Relaxed structures: Cmcm Hf3AlN(021) on P-421m BaS3(001)

4 cells of Hf3AlN(021) on 3 of BaS3(001), with [100] along [100]; the film is strained by +4.2% and −1.8% in the plane and −1.1% along its normal. The learned potential PET-MAD placed the film on the substrate, for up to three pairs of terminations. DFT then relaxed up to 6 Å on each side of the interface, with the rest of the substrate held and the rest of the film rigid, and the same atoms of each slab alone.

The interface (24 Al, 30 Ba, 72 Hf, 24 N and 90 S atoms), relaxed in r2SCAN+rVV10:
240
Lattice="6.8689 0 0 0 20.6065 0 0 0 50.4" pbc="T T F"
S 5.651 2.229 7.657
S 1.2 4.654 7.67
S 5.651 9.098 7.657
S 1.2 11.523 7.67
S 5.651 15.967 7.657
S 1.2 18.392 7.67
S 6.857 3.438 8.834
S 6.857 10.306 8.834
S 6.857 17.175 8.834
Ba 6.864 0.014 9.525
Ba 3.431 3.442 9.523
Ba 6.864 6.883 9.525
Ba 3.431 10.311 9.523
Ba 6.864 13.752 9.525
Ba 3.431 17.18 9.523
S 3.437 0.001 10.394
S 3.437 6.87 10.394
S 3.437 13.739 10.394
S 2.197 1.24 11.496
S 4.675 5.627 11.492
S 2.197 8.108 11.496
S 4.675 12.496 11.492
S 2.197 14.977 11.496
S 4.675 19.365 11.492
S 5.623 2.189 11.759
S 1.236 4.675 11.755
S 5.623 9.058 11.759
S 1.236 11.544 11.755
S 5.623 15.927 11.759
S 1.236 18.413 11.755
S 6.867 3.432 12.873
S 6.867 10.301 12.873
S 6.867 17.169 12.873
Ba 0 0 13.734
Ba 3.434 3.434 13.734
Ba 0 6.869 13.734
Ba 3.434 10.303 13.734
Ba 0 13.738 13.734
Ba 3.434 17.172 13.734
S 3.434 0 14.597
S 3.434 6.869 14.597
S 3.434 13.738 14.597
S 2.204 1.231 15.72
S 4.665 5.638 15.72
S 2.204 8.1 15.72
S 4.665 12.507 15.72
S 2.204 14.969 15.72
S 4.665 19.376 15.72
S 5.638 2.204 15.911
S 1.231 4.665 15.911
S 5.638 9.072 15.911
S 1.231 11.534 15.911
S 5.638 15.941 15.911
S 1.231 18.403 15.911
S 0 3.434 17.034
S 0 10.303 17.034
S 0 17.172 17.034
Ba 0 0 17.898
Ba 3.434 3.434 17.898
Ba 0 6.869 17.898
Ba 3.434 10.303 17.898
Ba 0 13.738 17.898
Ba 3.434 17.172 17.898
S 3.434 0 18.761
S 3.434 6.869 18.761
S 3.434 13.738 18.761
S 2.204 1.231 19.884
S 4.665 5.638 19.884
S 2.204 8.1 19.884
S 4.665 12.507 19.884
S 2.204 14.969 19.884
S 4.665 19.376 19.884
S 5.638 2.204 20.075
S 1.231 4.665 20.075
S 5.638 9.072 20.075
S 1.231 11.534 20.075
S 5.638 15.941 20.075
S 1.231 18.403 20.075
S 0 3.434 21.198
S 0 10.303 21.198
S 0 17.172 21.198
Ba 0 0 22.061
Ba 3.434 3.434 22.061
Ba 0 6.869 22.061
Ba 3.434 10.303 22.061
Ba 0 13.738 22.061
Ba 3.434 17.172 22.061
S 3.441 6.914 22.918
S 3.429 13.722 22.9
S 3.431 0 23.003
S 4.71 5.695 24.016
S 4.642 12.474 24.036
S 2.183 14.931 24.048
S 2.183 1.216 24.127
S 1.191 4.746 24.106
S 2.255 8.129 24.114
S 1.335 11.443 24.231
S 1.244 18.459 24.212
S 4.614 19.336 24.155
S 5.684 2.149 24.294
S 5.575 15.929 24.309
S 5.599 9.083 24.359
S 0.06 3.482 25.317
S 0.024 17.201 25.326
S 0.069 10.276 25.417
Ba 3.412 3.599 26.002
Ba 6.862 13.527 26.055
Ba 0.076 6.951 26.272
Ba 3.162 16.964 26.335
Ba 3.496 10.412 26.409
Ba 6.641 20.393 26.405
S 5.267 5.298 28.125
S 1.968 5.445 28.123
S 1.99 12.532 28.208
S 0.213 15.591 28.151
S 5.283 12.286 28.319
S 5.22 18.163 28.347
S 3.69 1.882 28.444
S 0.2 2.035 28.42
S 1.911 9.629 29.195
Hf 0.232 4.262 29.596
Hf 1.95 14.554 29.647
Hf 3.598 4.208 29.691
Hf 5.32 14.505 29.652
Al 6.663 9.009 29.919
Al 3.986 8.995 30
Al 1.927 19.343 29.993
Hf 0.235 11.862 30.118
Al 5.234 19.523 30.091
Hf 1.932 1.584 30.227
Hf 5.337 6.731 30.235
Hf 1.904 7.017 30.214
Hf 3.585 11.843 30.184
Hf 3.619 17.12 30.224
Hf 0.179 17.174 30.151
Hf 5.381 1.699 30.319
N 5.359 16.066 31.145
N 3.581 5.75 31.182
N 0.234 5.753 31.162
N 1.892 16.065 31.186
Hf 1.903 9.794 31.985
Hf 5.351 9.919 32.148
Hf 0.207 20.147 32.092
Hf 3.577 20.154 32.142
Hf 5.365 4.582 32.231
Hf 1.897 4.653 32.212
Al 5.371 12.723 32.236
Hf 3.627 14.939 32.214
Hf 0.198 14.97 32.209
Al 0.248 2.385 32.341
Al 3.59 2.401 32.334
Al 1.886 12.677 32.259
Hf 0.187 7.307 32.799
Hf 3.623 7.307 32.802
Hf 1.895 17.591 32.803
Hf 5.337 17.617 32.779
N 0.23 9.43 33.52
N 3.587 9.432 33.52
N 5.342 19.731 33.538
N 1.89 19.73 33.56
Hf 5.343 1.264 34.24
Hf 0.194 11.56 34.244
Hf 3.624 11.571 34.224
Hf 1.909 1.246 34.282
Al 1.906 6.136 34.707
Al 5.34 6.127 34.699
Al 0.18 16.442 34.693
Al 3.628 16.442 34.691
Hf 0.189 3.896 34.893
Hf 3.623 3.896 34.893
Hf 1.906 9.014 34.946
Hf 5.34 9.014 34.946
Hf 1.906 14.199 34.893
Hf 5.34 14.199 34.893
Hf 0.189 19.317 34.946
Hf 3.623 19.317 34.946
N 1.906 2.789 35.881
N 5.341 2.789 35.881
N 0.189 13.092 35.881
N 3.623 13.092 35.881
Hf 0.189 6.868 36.815
Hf 3.624 6.868 36.815
Hf 1.906 17.171 36.815
Hf 5.341 17.171 36.815
Hf 0.189 1.683 36.87
Hf 3.624 1.683 36.87
Hf 1.907 11.986 36.87
Hf 5.341 11.986 36.87
Al 0.189 9.751 37.074
Al 3.623 9.751 37.074
Al 1.906 20.055 37.074
Al 5.34 20.055 37.074
Hf 1.906 4.317 37.518
Hf 5.341 4.317 37.518
Hf 0.189 14.621 37.518
Hf 3.623 14.621 37.518
N 1.905 6.417 38.253
N 5.34 6.417 38.253
N 0.188 16.721 38.253
N 3.623 16.721 38.253
Hf 1.908 8.549 38.917
Hf 5.342 8.549 38.917
Hf 0.19 18.853 38.917
Hf 3.625 18.853 38.917
Al 0.188 3.143 39.44
Al 3.623 3.143 39.44
Al 1.905 13.446 39.44
Al 5.34 13.446 39.44
Hf 1.904 0.896 39.591
Hf 5.339 0.896 39.591
Hf 0.187 11.2 39.591
Hf 3.621 11.2 39.591
Hf 0.187 6.045 39.683
Hf 3.622 6.045 39.683
Hf 1.905 16.348 39.683
Hf 5.339 16.348 39.683
N 1.904 10.037 40.527
N 5.339 10.037 40.527
N 0.187 20.34 40.527
N 3.622 20.34 40.527
Hf 0.189 8.952 41.492
Hf 3.623 8.952 41.492
Hf 1.906 19.255 41.492
Hf 5.34 19.255 41.492
Hf 1.907 3.779 41.783
Hf 5.341 3.779 41.783
Hf 0.19 14.082 41.783
Hf 3.624 14.082 41.783
Al 1.908 6.721 41.917
Al 5.342 6.721 41.917
Al 0.191 17.024 41.917
Al 3.625 17.024 41.917
Hf 0.188 1.21 42.195
Hf 3.622 1.21 42.195
Hf 1.905 11.514 42.195
Hf 5.34 11.514 42.195
N 0.19 3.158 42.706
N 3.624 3.158 42.706
N 1.907 13.461 42.706
N 5.341 13.461 42.706

The strained slab of Cmcm Hf3AlN(021) alone (24 Al, 72 Hf and 24 N atoms), relaxed in r2SCAN+rVV10:
120
Lattice="6.8689 0 0 0 20.6065 0 0 0 26.88" pbc="T T F"
Hf 0.191 4.19 6.895
Hf 3.625 4.19 6.895
Hf 1.908 14.493 6.895
Hf 5.343 14.493 6.895
Al 0.191 9.005 7.12
Al 3.625 9.005 7.12
Al 1.908 19.309 7.12
Al 5.343 19.309 7.12
Hf 1.908 1.693 7.511
Hf 5.343 1.693 7.511
Hf 1.908 6.775 7.509
Hf 5.342 6.775 7.509
Hf 0.191 11.996 7.511
Hf 3.625 11.996 7.511
Hf 0.191 17.078 7.509
Hf 3.625 17.078 7.509
N 0.191 5.697 8.458
N 3.625 5.697 8.458
N 1.908 16 8.458
N 5.343 16 8.458
Hf 1.909 9.841 9.283
Hf 5.343 9.841 9.283
Hf 0.191 20.144 9.283
Hf 3.626 20.144 9.283
Hf 1.908 4.615 9.501
Hf 5.343 4.615 9.501
Hf 0.191 14.919 9.501
Hf 3.625 14.919 9.501
Al 0.191 2.396 9.582
Al 3.625 2.396 9.582
Al 1.908 12.699 9.582
Al 5.343 12.699 9.582
Hf 0.191 7.283 10.06
Hf 3.626 7.283 10.06
Hf 1.908 17.587 10.06
Hf 5.343 17.587 10.06
N 0.191 9.408 10.744
N 3.625 9.408 10.744
N 1.908 19.712 10.744
N 5.343 19.712 10.744
Hf 1.908 1.229 11.487
Hf 5.343 1.229 11.487
Hf 0.191 11.532 11.487
Hf 3.626 11.532 11.487
Al 1.908 6.12 11.952
Al 5.343 6.12 11.952
Al 0.191 16.423 11.952
Al 3.626 16.423 11.952
Hf 0.191 3.874 12.142
Hf 3.625 3.874 12.142
Hf 1.908 14.177 12.142
Hf 5.343 14.177 12.142
Hf 1.908 8.992 12.196
Hf 5.343 8.992 12.196
Hf 0.191 19.295 12.196
Hf 3.625 19.295 12.196
N 1.908 2.767 13.131
N 5.343 2.767 13.131
N 0.191 13.071 13.131
N 3.626 13.071 13.131
Hf 0.191 1.661 14.12
Hf 3.626 1.661 14.12
Hf 0.191 6.846 14.064
Hf 3.626 6.846 14.064
Hf 1.909 11.964 14.12
Hf 5.343 11.964 14.12
Hf 1.909 17.149 14.064
Hf 5.343 17.149 14.064
Al 0.191 9.73 14.324
Al 3.625 9.73 14.324
Al 1.908 20.033 14.324
Al 5.343 20.033 14.324
Hf 1.908 4.296 14.768
Hf 5.343 4.296 14.768
Hf 0.191 14.599 14.768
Hf 3.626 14.599 14.768
N 1.908 6.396 15.503
N 5.342 6.396 15.503
N 0.19 16.699 15.503
N 3.625 16.699 15.503
Hf 1.91 8.528 16.167
Hf 5.344 8.528 16.167
Hf 0.193 18.831 16.167
Hf 3.627 18.831 16.167
Al 0.191 3.121 16.689
Al 3.625 3.121 16.689
Al 1.908 13.424 16.689
Al 5.342 13.424 16.689
Hf 1.906 0.875 16.841
Hf 5.341 0.875 16.841
Hf 0.189 11.178 16.841
Hf 3.623 11.178 16.841
Hf 0.19 6.023 16.933
Hf 3.624 6.023 16.933
Hf 1.907 16.326 16.933
Hf 5.341 16.326 16.933
N 1.907 10.015 17.777
N 5.341 10.015 17.777
N 0.189 20.318 17.777
N 3.624 20.318 17.777
Hf 0.191 8.93 18.742
Hf 3.625 8.93 18.742
Hf 1.908 19.234 18.742
Hf 5.342 19.234 18.742
Hf 1.909 3.757 19.033
Hf 5.343 3.757 19.033
Hf 0.192 14.061 19.033
Hf 3.626 14.061 19.033
Al 1.91 6.699 19.167
Al 5.345 6.699 19.167
Al 0.193 17.002 19.167
Al 3.627 17.002 19.167
Hf 0.19 1.189 19.445
Hf 3.624 1.189 19.445
Hf 1.907 11.492 19.445
Hf 5.342 11.492 19.445
N 0.192 3.136 19.956
N 3.627 3.136 19.956
N 1.909 13.44 19.956
N 5.344 13.44 19.956

The interface (24 Al, 30 Ba, 72 Hf, 24 N and 90 S atoms), relaxed in r2SCAN+rVV10:
240
Lattice="6.8689 0 0 0 20.6065 0 0 0 48" pbc="T T F"
S 5.651 2.229 6.771
S 1.2 4.654 6.784
S 5.651 9.098 6.771
S 1.2 11.523 6.784
S 5.651 15.967 6.771
S 1.2 18.392 6.784
S 6.857 3.438 7.947
S 6.857 10.306 7.947
S 6.857 17.175 7.947
Ba 6.864 0.014 8.638
Ba 3.431 3.442 8.636
Ba 6.864 6.883 8.638
Ba 3.431 10.311 8.636
Ba 6.864 13.752 8.638
Ba 3.431 17.18 8.636
S 3.437 0.001 9.507
S 3.437 6.87 9.507
S 3.437 13.739 9.507
S 2.197 1.24 10.61
S 4.675 5.627 10.606
S 2.197 8.108 10.61
S 4.675 12.496 10.606
S 2.197 14.977 10.61
S 4.675 19.365 10.606
S 5.623 2.189 10.872
S 1.236 4.675 10.868
S 5.623 9.058 10.872
S 1.236 11.544 10.868
S 5.623 15.927 10.872
S 1.236 18.413 10.868
S 6.867 3.432 11.986
S 6.867 10.301 11.986
S 6.867 17.169 11.986
Ba 0 0 12.847
Ba 3.434 3.434 12.847
Ba 0 6.869 12.847
Ba 3.434 10.303 12.847
Ba 0 13.738 12.847
Ba 3.434 17.172 12.847
S 3.434 0 13.711
S 3.434 6.869 13.711
S 3.434 13.738 13.711
S 2.204 1.231 14.833
S 4.665 5.638 14.833
S 2.204 8.1 14.833
S 4.665 12.507 14.833
S 2.204 14.969 14.833
S 4.665 19.376 14.833
S 5.638 2.204 15.024
S 1.231 4.665 15.024
S 5.638 9.072 15.024
S 1.231 11.534 15.024
S 5.638 15.941 15.024
S 1.231 18.403 15.024
S 0 3.434 16.147
S 0 10.303 16.147
S 0 17.172 16.147
Ba 0 0 17.011
Ba 3.434 3.434 17.011
Ba 0 6.869 17.011
Ba 3.434 10.303 17.011
Ba 0 13.738 17.011
Ba 3.434 17.172 17.011
S 3.434 0 17.874
S 3.434 6.869 17.874
S 3.434 13.738 17.874
S 2.204 1.231 18.997
S 4.665 5.638 18.997
S 2.204 8.1 18.997
S 4.665 12.507 18.997
S 2.204 14.969 18.997
S 4.665 19.376 18.997
S 5.638 2.204 19.188
S 1.231 4.665 19.188
S 5.638 9.072 19.188
S 1.231 11.534 19.188
S 5.638 15.941 19.188
S 1.231 18.403 19.188
S 0 3.434 20.311
S 0 10.303 20.311
S 0 17.172 20.311
Ba 0 0 21.174
Ba 3.434 3.434 21.174
Ba 0 6.869 21.174
Ba 3.434 10.303 21.174
Ba 0 13.738 21.174
Ba 3.434 17.172 21.174
S 3.463 13.707 21.93
S 3.413 0.033 22.069
S 3.457 6.861 22.103
S 2.213 14.989 22.985
S 4.717 12.504 23.069
S 2.163 1.217 23.243
S 1.201 4.649 23.249
S 2.235 8.093 23.23
S 4.623 19.37 23.167
S 4.675 5.634 23.263
S 1.252 11.525 23.3
S 5.56 2.196 23.392
S 5.555 15.988 23.37
S 5.718 8.982 23.517
S 1.284 18.345 23.502
S 6.849 3.441 24.438
S 0.107 10.297 24.528
S 6.81 17.156 24.545
Ba 0.116 13.867 25.128
Ba 3.292 3.49 25.292
Ba 3.559 10.511 25.341
Ba 6.684 20.509 25.388
Ba 0.274 6.629 25.506
Ba 3.218 16.646 25.691
S 3.012 13.571 26.131
S 4.623 18.83 27.31
S 1.36 2.008 27.414
S 4.817 2.021 27.427
S 2.73 8.098 27.371
S 6.119 8.527 27.425
S 1.151 18.501 27.43
S 6.184 12.323 27.551
N 6.385 5.115 28.222
N 2.925 4.972 28.266
S 2.794 11.226 28.342
N 1.13 15.331 28.28
N 4.492 15.433 28.293
Hf 2.834 14.194 28.555
Hf 1.175 4.045 28.877
Hf 4.677 4.074 28.899
Hf 6.231 14.484 28.916
Hf 1.058 9.215 29.031
Hf 2.869 19.436 29.035
Hf 4.459 9.218 29.081
Hf 6.276 19.402 29.092
Al 2.962 1.642 29.164
Al 6.35 1.618 29.197
Al 0.796 12.016 29.383
Al 4.789 12.023 29.41
Hf 2.835 6.646 29.5
Hf 6.265 6.671 29.571
Hf 1.194 16.921 29.611
Hf 4.477 16.926 29.689
N 6.237 8.75 30.425
N 2.777 8.765 30.45
N 4.554 19.044 30.448
N 1.138 19.04 30.451
Hf 1.132 0.518 31.23
Hf 4.554 0.517 31.244
Hf 2.812 10.901 31.206
Hf 6.241 10.75 31.327
Al 1.13 5.423 31.533
Al 4.558 5.422 31.532
Al 6.272 15.736 31.548
Al 2.817 15.698 31.587
Hf 2.847 3.166 31.729
Hf 6.282 3.166 31.714
Hf 1.123 8.28 31.843
Hf 4.509 8.281 31.849
Hf 1.072 13.492 31.776
Hf 4.568 13.499 31.778
Hf 2.831 18.582 31.87
Hf 6.274 18.591 31.877
N 1.123 2.127 32.76
N 4.56 2.131 32.763
N 2.824 12.431 32.768
N 6.26 12.414 32.803
Hf 2.83 6.192 33.703
Hf 6.265 6.192 33.703
Hf 1.113 16.495 33.703
Hf 4.548 16.495 33.703
Hf 2.831 1.006 33.758
Hf 6.265 1.006 33.758
Hf 1.113 11.31 33.758
Hf 4.548 11.31 33.758
Al 2.83 9.075 33.962
Al 6.264 9.075 33.962
Al 1.113 19.379 33.962
Al 4.547 19.379 33.962
Hf 1.113 3.641 34.406
Hf 4.548 3.641 34.406
Hf 2.83 13.945 34.406
Hf 6.265 13.945 34.406
N 1.113 5.763 35.126
N 4.547 5.763 35.126
N 2.83 16.067 35.126
N 6.264 16.067 35.126
Hf 1.113 7.887 35.845
Hf 4.547 7.887 35.845
Hf 2.83 18.19 35.845
Hf 6.264 18.19 35.845
Al 2.829 2.453 36.289
Al 6.264 2.453 36.289
Al 1.112 12.757 36.289
Al 4.547 12.757 36.289
Hf 1.113 0.219 36.495
Hf 4.547 0.219 36.495
Hf 2.83 5.329 36.534
Hf 6.264 5.329 36.534
Hf 2.83 10.522 36.495
Hf 6.264 10.522 36.495
Hf 1.113 15.632 36.534
Hf 4.547 15.632 36.534
N 1.113 9.424 37.474
N 4.547 9.424 37.474
N 2.83 19.727 37.474
N 6.264 19.727 37.474
Hf 1.11 3.212 38.396
Hf 4.545 3.212 38.396
Hf 2.827 13.515 38.396
Hf 6.262 13.515 38.396
Hf 2.83 8.331 38.544
Hf 6.264 8.331 38.544
Hf 1.112 18.634 38.544
Hf 4.547 18.634 38.544
Al 1.115 6.103 38.621
Al 4.549 6.103 38.621
Al 2.832 16.406 38.621
Al 6.266 16.406 38.621
Hf 2.831 0.675 39.075
Hf 6.266 0.675 39.075
Hf 1.114 10.979 39.075
Hf 4.548 10.979 39.075
N 2.828 2.759 39.825
N 6.263 2.759 39.825
N 1.111 13.062 39.825
N 4.545 13.062 39.825
Hf 2.827 4.884 40.502
Hf 6.262 4.884 40.502
Hf 1.11 15.187 40.502
Hf 4.545 15.187 40.502
Hf 1.111 7.484 41.135
Hf 4.546 7.484 41.135
Al 2.833 9.813 41.13
Al 6.267 9.813 41.13
Hf 2.829 17.787 41.135
Hf 6.263 17.787 41.135
Al 1.115 20.116 41.13
Al 4.55 20.116 41.13
Hf 1.109 2.409 41.199
Hf 4.543 2.409 41.199
Hf 2.826 12.712 41.199
Hf 6.26 12.712 41.199

The strained slab of Cmcm Hf3AlN(021) alone (24 Al, 72 Hf and 24 N atoms), relaxed in r2SCAN+rVV10:
120
Lattice="6.8689 0 0 0 20.6065 0 0 0 25.92" pbc="T T F"
N 2.835 4.97 6.606
N 6.267 4.97 6.607
N 1.119 15.273 6.607
N 4.548 15.274 6.607
Hf 1.116 3.983 7.089
Hf 4.55 3.98 7.09
Hf 2.833 14.281 7.09
Hf 6.268 14.288 7.089
Al 2.826 1.616 7.303
Al 6.275 1.616 7.303
Hf 1.114 9.094 7.273
Hf 4.552 9.094 7.273
Al 1.103 11.919 7.303
Al 4.564 11.919 7.303
Hf 2.832 19.397 7.273
Hf 6.268 19.397 7.273
Hf 2.834 6.598 7.81
Hf 6.267 6.597 7.811
Hf 1.117 16.9 7.811
Hf 4.549 16.901 7.81
N 6.268 8.749 8.596
N 2.833 8.752 8.594
N 1.116 19.053 8.596
N 4.551 19.054 8.594
Hf 1.116 0.527 9.387
Hf 4.551 0.529 9.383
Hf 2.833 10.834 9.382
Hf 6.268 10.829 9.388
Al 1.117 5.403 9.739
Al 4.55 5.403 9.739
Al 2.834 15.706 9.739
Al 6.267 15.706 9.739
Hf 2.833 3.147 9.95
Hf 6.268 3.147 9.95
Hf 1.117 8.277 10.037
Hf 4.55 8.277 10.037
Hf 1.116 13.45 9.95
Hf 4.551 13.45 9.95
Hf 2.833 18.58 10.037
Hf 6.267 18.58 10.037
N 1.116 2.091 10.951
N 4.551 2.091 10.95
N 2.833 12.394 10.95
N 6.268 12.394 10.951
Hf 2.833 0.974 11.939
Hf 6.268 0.974 11.939
Hf 2.833 6.16 11.883
Hf 6.268 6.16 11.883
Hf 1.116 11.278 11.939
Hf 4.551 11.278 11.939
Hf 1.116 16.463 11.883
Hf 4.551 16.463 11.883
Al 2.833 9.043 12.143
Al 6.267 9.043 12.143
Al 1.116 19.347 12.143
Al 4.55 19.347 12.143
Hf 1.116 3.609 12.587
Hf 4.55 3.609 12.587
Hf 2.833 13.913 12.587
Hf 6.268 13.913 12.587
N 1.116 5.731 13.307
N 4.55 5.731 13.307
N 2.833 16.035 13.307
N 6.267 16.035 13.307
Hf 1.116 7.855 14.026
Hf 4.55 7.855 14.026
Hf 2.833 18.158 14.026
Hf 6.267 18.158 14.026
Al 2.832 2.421 14.47
Al 6.267 2.421 14.47
Al 1.115 12.725 14.47
Al 4.55 12.725 14.47
Hf 1.116 0.187 14.676
Hf 4.55 0.187 14.676
Hf 2.833 5.296 14.715
Hf 6.267 5.296 14.715
Hf 2.833 10.49 14.676
Hf 6.267 10.49 14.676
Hf 1.115 15.6 14.715
Hf 4.55 15.6 14.715
N 1.116 9.392 15.655
N 4.55 9.392 15.655
N 2.833 19.695 15.655
N 6.267 19.695 15.655
Hf 1.113 3.18 16.577
Hf 4.548 3.18 16.577
Hf 2.83 13.483 16.577
Hf 6.265 13.483 16.577
Hf 2.833 8.299 16.724
Hf 6.267 8.299 16.724
Hf 1.115 18.602 16.724
Hf 4.55 18.602 16.724
Al 1.118 6.071 16.802
Al 4.552 6.071 16.802
Al 2.835 16.374 16.802
Al 6.269 16.374 16.802
Hf 2.834 0.643 17.256
Hf 6.268 0.643 17.256
Hf 1.117 10.947 17.256
Hf 4.551 10.947 17.256
N 2.831 2.727 18.006
N 6.265 2.727 18.006
N 1.114 13.03 18.006
N 4.548 13.03 18.006
Hf 2.83 4.852 18.683
Hf 6.265 4.852 18.683
Hf 1.113 15.155 18.683
Hf 4.548 15.155 18.683
Hf 1.114 7.452 19.315
Hf 4.549 7.452 19.315
Al 2.836 9.781 19.311
Al 6.27 9.781 19.311
Hf 2.832 17.755 19.315
Hf 6.266 17.755 19.315
Al 1.118 20.084 19.311
Al 4.553 20.084 19.311
Hf 1.112 2.377 19.38
Hf 4.546 2.377 19.38
Hf 2.829 12.68 19.38
Hf 6.263 12.68 19.38
